Relaxed surfaces of MoGeFe (F-43m)

Miller indices refer to the conventional cell with roughly a = 5.6 Å. A slab's termination, or an adsorbate's site, needn't be the most stable one. Unless it was free, the lattice is the bulk crystal's, which may come from another functional.

A (111) slab (5 Fe, 5 Ge and 5 Mo atoms), relaxed in r2SCAN+rVV10 with the first 5 atoms held:
15
Lattice="3.9366 0 0 -1.9683 3.4092 0 0 0 29.0441" pbc="T T F"
Mo 0 2.273 12.111
Ge 0 0 13.718
Fe 0 2.273 14.522
Mo 1.968 1.136 15.326
Ge 0 2.273 16.933
Ge 0 2.273 7.463
Fe 1.968 1.136 8.129
Mo 0 0 8.867
Ge 1.968 1.136 10.508
Fe 0 0 11.33
Fe 1.968 1.136 17.762
Mo 0 0 18.53
Ge 1.968 1.136 20.196
Fe 0 0 20.966
Mo 0 2.273 21.7

A (110) slab (8 Fe, 8 Ge and 8 Mo atoms), relaxed in r2SCAN+rVV10:
24
Lattice="3.9366 0 0 0 5.5672 0 0 0 28.3582" pbc="T T F"
Ge 0 2.77 7.241
Fe 1.968 1.347 7.368
Mo 0 5.516 7.36
Mo 1.968 2.785 9.206
Fe 0 4.211 9.231
Ge 1.968 0.007 9.289
Mo 0 0.014 11.245
Fe 1.968 1.399 11.237
Ge 0 2.798 11.206
Ge 1.968 0.01 13.206
Mo 1.968 2.793 13.186
Fe 0 4.187 13.185
Mo 0 0.01 15.172
Fe 1.968 1.403 15.173
Ge 0 2.793 15.153
Mo 1.968 2.798 17.113
Fe 0 4.183 17.121
Ge 1.968 0.015 17.153
Fe 1.968 1.427 19.128
Ge 0 2.79 19.069
Mo 0 0.001 19.152
Mo 1.968 2.732 20.998
Fe 0 4.13 20.99
Ge 1.968 5.554 21.117

A (331) slab (10 Fe, 10 Ge and 10 Mo atoms), relaxed in r2SCAN+rVV10 with the first 12 atoms held:
30
Lattice="3.9366 0 0 1.9683 8.5797 0 0 0 26.7135" pbc="T T F"
Ge 3.937 3.612 11.122
Fe 1.968 2.258 11.441
Mo 3.937 0.903 11.76
Ge 1.968 6.773 12.399
Fe 3.937 5.419 12.718
Mo 1.968 4.064 13.037
Ge 1.968 1.355 13.676
Fe 0 0 13.995
Mo 3.937 7.225 14.315
Ge 3.937 4.516 14.953
Fe 1.968 3.161 15.273
Mo 3.937 1.806 15.592
Ge 3.937 2.508 7.478
Fe 1.968 1.228 7.702
Mo 1.968 8.45 8.025
Ge 1.968 5.84 8.515
Fe 3.936 4.491 8.885
Mo 1.968 3.165 9.139
Ge 1.968 0.452 9.884
Fe 1.968 7.681 10.155
Mo 3.937 6.305 10.454
Ge 1.969 7.685 16.241
Fe 3.937 6.361 16.571
Mo 1.969 4.984 16.888
Ge 1.968 2.193 17.497
Fe 3.937 0.883 17.849
Mo 3.937 8.069 18.124
Ge 3.937 5.422 18.837
Fe 1.969 3.978 18.993
Mo 3.938 2.72 19.32

A (100) slab (12 Fe, 12 Ge and 12 Mo atoms), relaxed in r2SCAN+rVV10:
36
Lattice="5.5672 0 0 0 5.5672 0 0 0 31.2817" pbc="T T F"
Fe 1.392 4.175 7.518
Ge 2.842 0.058 8.612
Ge 5.509 2.725 8.612
Mo 2.779 2.788 8.723
Mo 0.005 5.563 8.723
Fe 1.392 1.392 10.074
Fe 4.175 4.175 10.074
Mo 2.795 0.011 11.453
Ge 2.777 2.79 11.475
Mo 5.556 2.772 11.453
Ge 0.007 5.56 11.475
Fe 4.175 1.392 12.84
Fe 1.392 4.175 12.862
Ge 2.786 0.002 14.246
Ge 5.565 2.782 14.246
Mo 2.781 2.786 14.251
Mo 0.002 5.565 14.251
Fe 1.392 1.392 15.641
Fe 4.175 4.175 15.641
Mo 2.786 0.002 17.031
Ge 2.782 2.786 17.035
Mo 5.565 2.781 17.031
Ge 0.002 5.565 17.035
Fe 4.175 1.392 18.419
Fe 1.392 4.175 18.441
Ge 2.79 0.007 19.806
Mo 2.772 2.795 19.829
Ge 5.56 2.777 19.806
Mo 0.011 5.556 19.829
Fe 1.392 1.392 21.208
Fe 4.175 4.175 21.208
Mo 2.788 0.005 22.558
Mo 5.563 2.779 22.558
Ge 2.725 2.842 22.669
Ge 0.058 5.509 22.669
Fe 4.175 1.392 23.764
